Relaxed structures: P4/mmm Ba2Nb5O9(001) on F-43m CdSe(110)

3 cells of Ba2Nb5O9(001) on 2 of CdSe(110), with [100] along [1-10]; the film is strained by +3.7% and −2.3% in the plane and −0.2% along its normal. The learned potential PET-MAD placed the film on the substrate, for up to three pairs of terminations. DFT then relaxed up to 6 Å on each side of the interface, with the rest of the substrate held and the rest of the film rigid, and the same atoms of each slab alone.

The interface (6 Ba, 22 Cd, 15 Nb, 27 O and 22 Se atoms), relaxed in r2SCAN+rVV10:
92
Lattice="4.3211 0 0 0 12.2218 0 0 0 50.4" pbc="T T F"
Se 2.166 1.693 7.64
Se 2.166 7.804 7.64
Cd 0.005 0.479 8.372
Cd 0.005 6.59 8.372
Cd 2.165 3.071 9.864
Cd 2.165 9.182 9.864
Se 0.004 4.598 10.034
Se 0.004 10.708 10.034
Se 2.165 1.574 12.101
Se 2.165 7.685 12.101
Cd 0.005 0.041 12.19
Cd 0.005 6.152 12.19
Cd 2.161 3.056 14.296
Se 0 4.583 14.296
Cd 2.161 9.166 14.296
Se 0 10.694 14.296
Cd 0 0 16.457
Se 2.161 1.528 16.457
Cd 0 6.111 16.457
Se 2.161 7.639 16.457
Cd 2.161 3.056 18.617
Se 0 4.583 18.617
Cd 2.161 9.166 18.617
Se 0 10.694 18.617
Cd 0 0 20.778
Se 2.161 1.528 20.778
Cd 0 6.111 20.778
Se 2.161 7.639 20.778
Cd 2.161 3.056 22.938
Se 0 4.583 22.938
Cd 2.161 9.166 22.938
Se 0 10.694 22.938
Cd 4.314 0.03 25.041
Cd 4.314 6.164 25.032
Se 2.153 1.562 25.144
Se 2.153 7.695 25.148
Se 4.302 4.614 27.235
Cd 2.147 9.319 27.231
Cd 2.141 3.104 27.279
Se 4.306 10.845 27.323
Cd 4.285 0.673 28.909
Cd 4.283 6.487 29.008
Se 2.122 7.847 29.482
Se 2.123 1.925 29.732
Ba 2.252 4.073 32.53
Ba 2.238 0.054 32.594
O 4.204 6.09 32.626
Ba 2.252 8.2 32.647
O 4.21 2.068 32.67
O 4.218 10.283 32.65
Nb 0.077 6.134 34.533
O 2.109 6.134 34.535
O 0.044 8.183 34.528
O 0.039 0.045 34.588
Nb 0.075 2.077 34.561
O 2.114 2.077 34.55
O 0.037 4.106 34.569
Nb 0.069 10.233 34.553
O 2.118 10.235 34.558
O 4.274 2.08 36.54
O 4.274 6.154 36.516
O 4.278 10.211 36.53
Ba 2.167 0.037 36.676
Ba 2.168 4.114 36.668
Ba 2.163 8.181 36.673
O 4.294 0.037 38.534
O 2.134 2.073 38.548
O 4.294 4.111 38.534
O 2.134 6.147 38.548
O 4.294 8.185 38.534
O 2.134 10.221 38.548
Nb 4.298 2.074 38.656
Nb 4.298 6.148 38.656
Nb 4.298 10.222 38.656
O 2.138 0.036 40.606
O 2.138 4.11 40.606
O 2.138 8.184 40.606
Nb 4.298 0.034 40.694
Nb 2.131 2.073 40.715
Nb 4.298 4.108 40.694
Nb 2.131 6.147 40.715
Nb 4.298 8.182 40.694
Nb 2.131 10.221 40.715
Nb 4.306 2.081 42.639
Nb 4.306 6.155 42.639
Nb 4.306 10.229 42.639
O 2.129 2.076 42.739
O 2.129 6.15 42.739
O 2.129 10.224 42.739
O 4.289 0.041 42.776
O 4.289 4.115 42.776
O 4.289 8.189 42.776

The strained slab of P4/mmm Ba2Nb5O9(001) alone (6 Ba, 15 Nb and 27 O atoms), relaxed in r2SCAN+rVV10:
48
Lattice="4.3211 0 0 0 12.2218 0 0 0 24" pbc="T T F"
O 4.302 2.08 6.931
O 4.302 6.154 6.931
O 4.302 10.228 6.931
Ba 2.144 0.044 7.037
Ba 2.144 4.118 7.037
Ba 2.144 8.192 7.037
O 4.303 0.043 8.865
O 2.143 2.08 8.856
Nb 4.304 2.08 8.874
O 4.303 4.117 8.865
O 2.143 6.154 8.856
Nb 4.304 6.154 8.874
O 4.303 8.191 8.865
O 2.143 10.228 8.856
Nb 4.304 10.228 8.874
O 4.305 2.081 10.847
O 4.305 6.155 10.847
O 4.305 10.229 10.847
Ba 2.143 0.043 11.015
Ba 2.143 4.117 11.015
Ba 2.143 8.191 11.015
O 4.301 0.044 12.857
O 2.141 2.08 12.871
O 4.301 4.118 12.857
O 2.141 6.154 12.871
O 4.301 8.192 12.857
O 2.141 10.228 12.871
Nb 4.306 2.081 12.979
Nb 4.306 6.155 12.979
Nb 4.306 10.229 12.979
O 2.145 0.044 14.929
O 2.145 4.117 14.929
O 2.145 8.191 14.929
Nb 4.305 0.041 15.017
Nb 2.138 2.08 15.038
Nb 4.305 4.115 15.017
Nb 2.138 6.154 15.038
Nb 4.305 8.189 15.017
Nb 2.138 10.228 15.038
Nb 4.313 2.088 16.961
Nb 4.313 6.162 16.961
Nb 4.313 10.236 16.961
O 4.296 0.049 17.098
O 2.136 2.083 17.062
O 4.296 4.123 17.098
O 2.136 6.157 17.062
O 4.296 8.196 17.098
O 2.136 10.231 17.062

The interface (6 Ba, 22 Cd, 15 Nb, 27 O and 22 Se atoms), relaxed in r2SCAN+rVV10:
92
Lattice="4.3211 0 0 0 12.2218 0 0 0 48" pbc="T T F"
Se 2.166 1.693 6.707
Se 2.166 7.804 6.707
Cd 0.005 0.479 7.439
Cd 0.005 6.59 7.439
Cd 2.165 3.071 8.931
Cd 2.165 9.182 8.931
Se 0.004 4.598 9.101
Se 0.004 10.708 9.101
Se 2.165 1.574 11.169
Se 2.165 7.685 11.169
Cd 0.005 0.041 11.258
Cd 0.005 6.152 11.258
Cd 2.161 3.056 13.363
Se 0 4.583 13.363
Cd 2.161 9.166 13.363
Se 0 10.694 13.363
Cd 0 0 15.524
Se 2.161 1.528 15.524
Cd 0 6.111 15.524
Se 2.161 7.639 15.524
Cd 2.161 3.056 17.684
Se 0 4.583 17.684
Cd 2.161 9.166 17.684
Se 0 10.694 17.684
Cd 0 0 19.845
Se 2.161 1.528 19.845
Cd 0 6.111 19.845
Se 2.161 7.639 19.845
Cd 2.161 3.056 22.006
Se 0 4.583 22.006
Cd 2.161 9.166 22.006
Se 0 10.694 22.006
Cd 4.32 0.155 24.051
Se 2.156 7.461 24.058
Se 2.159 1.675 24.276
Cd 4.316 5.942 24.293
Se 4.313 10.554 25.979
Cd 2.152 9.066 26.1
Cd 2.15 3.163 26.533
Se 4.311 4.698 26.679
Cd 4.302 12.154 27.97
Se 2.142 1.237 28.428
Se 2.151 8.061 28.5
Cd 4.312 6.537 28.725
Nb 2.122 0.939 31.149
O 4.279 0.925 31.107
O 2.115 2.983 31.099
O 4.274 5.054 31.061
O 4.278 9.04 31.102
Nb 2.123 9.058 31.128
O 2.116 11.107 31.057
Nb 2.133 4.986 31.164
O 2.109 7.016 31.169
Nb 4.275 0.931 33.131
Nb 4.271 5.01 33.133
Nb 4.274 9.079 33.13
Nb 2.118 11.108 33.13
Nb 2.118 2.978 33.15
O 4.278 2.974 33.205
Nb 2.119 7.049 33.192
O 4.278 7.042 33.234
O 4.278 11.114 33.201
Nb 2.118 0.927 35.145
Nb 2.119 4.999 35.162
Nb 2.118 9.085 35.158
O 4.278 0.93 35.286
O 2.116 2.964 35.289
O 4.279 5.002 35.28
O 2.116 7.043 35.321
O 4.278 9.085 35.291
O 2.117 11.117 35.277
Ba 4.281 2.969 37.148
Ba 4.281 7.043 37.148
Ba 4.281 11.117 37.148
O 2.116 0.931 37.298
O 2.116 5.004 37.298
O 2.116 9.078 37.298
Nb 2.12 0.93 39.27
O 4.277 0.931 39.292
O 2.122 2.966 39.275
Nb 2.12 5.004 39.27
O 4.277 5.005 39.292
O 2.122 7.04 39.275
Nb 2.12 9.078 39.27
O 4.277 9.079 39.292
O 2.122 11.114 39.275
Ba 4.289 2.969 41.094
Ba 4.289 7.043 41.094
Ba 4.289 11.117 41.094
O 2.11 0.927 41.237
O 2.11 5.001 41.237
O 2.11 9.075 41.237

The strained slab of P4/mmm Ba2Nb5O9(001) alone (6 Ba, 15 Nb and 27 O atoms), relaxed in r2SCAN+rVV10:
48
Lattice="4.3211 0 0 0 12.2218 0 0 0 24" pbc="T T F"
O 2.12 2.943 6.94
O 2.12 7.017 6.94
O 2.12 11.091 6.941
O 4.28 0.904 6.972
O 4.279 4.978 6.972
O 4.28 9.051 6.972
Nb 2.129 0.906 7.059
Nb 2.131 4.98 7.059
Nb 2.13 9.054 7.059
Nb 4.278 0.906 8.995
Nb 2.123 2.943 9.004
Nb 4.278 4.979 8.995
Nb 2.123 7.017 9.004
Nb 4.278 9.053 8.995
Nb 2.123 11.091 9.004
O 4.283 2.943 9.081
O 4.283 7.016 9.081
O 4.283 11.091 9.081
Nb 2.123 0.906 11.019
Nb 2.123 4.98 11.02
Nb 2.123 9.053 11.02
O 4.283 0.906 11.149
O 2.121 2.943 11.142
O 4.283 4.98 11.149
O 2.121 7.017 11.142
O 4.283 9.054 11.149
O 2.121 11.091 11.142
Ba 4.287 2.943 13.004
Ba 4.287 7.017 13.004
Ba 4.287 11.091 13.004
O 2.122 0.905 13.154
O 2.122 4.979 13.154
O 2.122 9.053 13.154
Nb 2.126 0.904 15.127
O 4.283 0.905 15.148
O 2.127 2.94 15.131
Nb 2.126 4.978 15.127
O 4.283 4.979 15.148
O 2.127 7.014 15.131
Nb 2.126 9.052 15.127
O 4.283 9.053 15.148
O 2.127 11.088 15.131
Ba 4.295 2.943 16.95
Ba 4.295 7.017 16.95
Ba 4.295 11.091 16.95
O 2.115 0.901 17.094
O 2.115 4.975 17.094
O 2.115 9.049 17.094
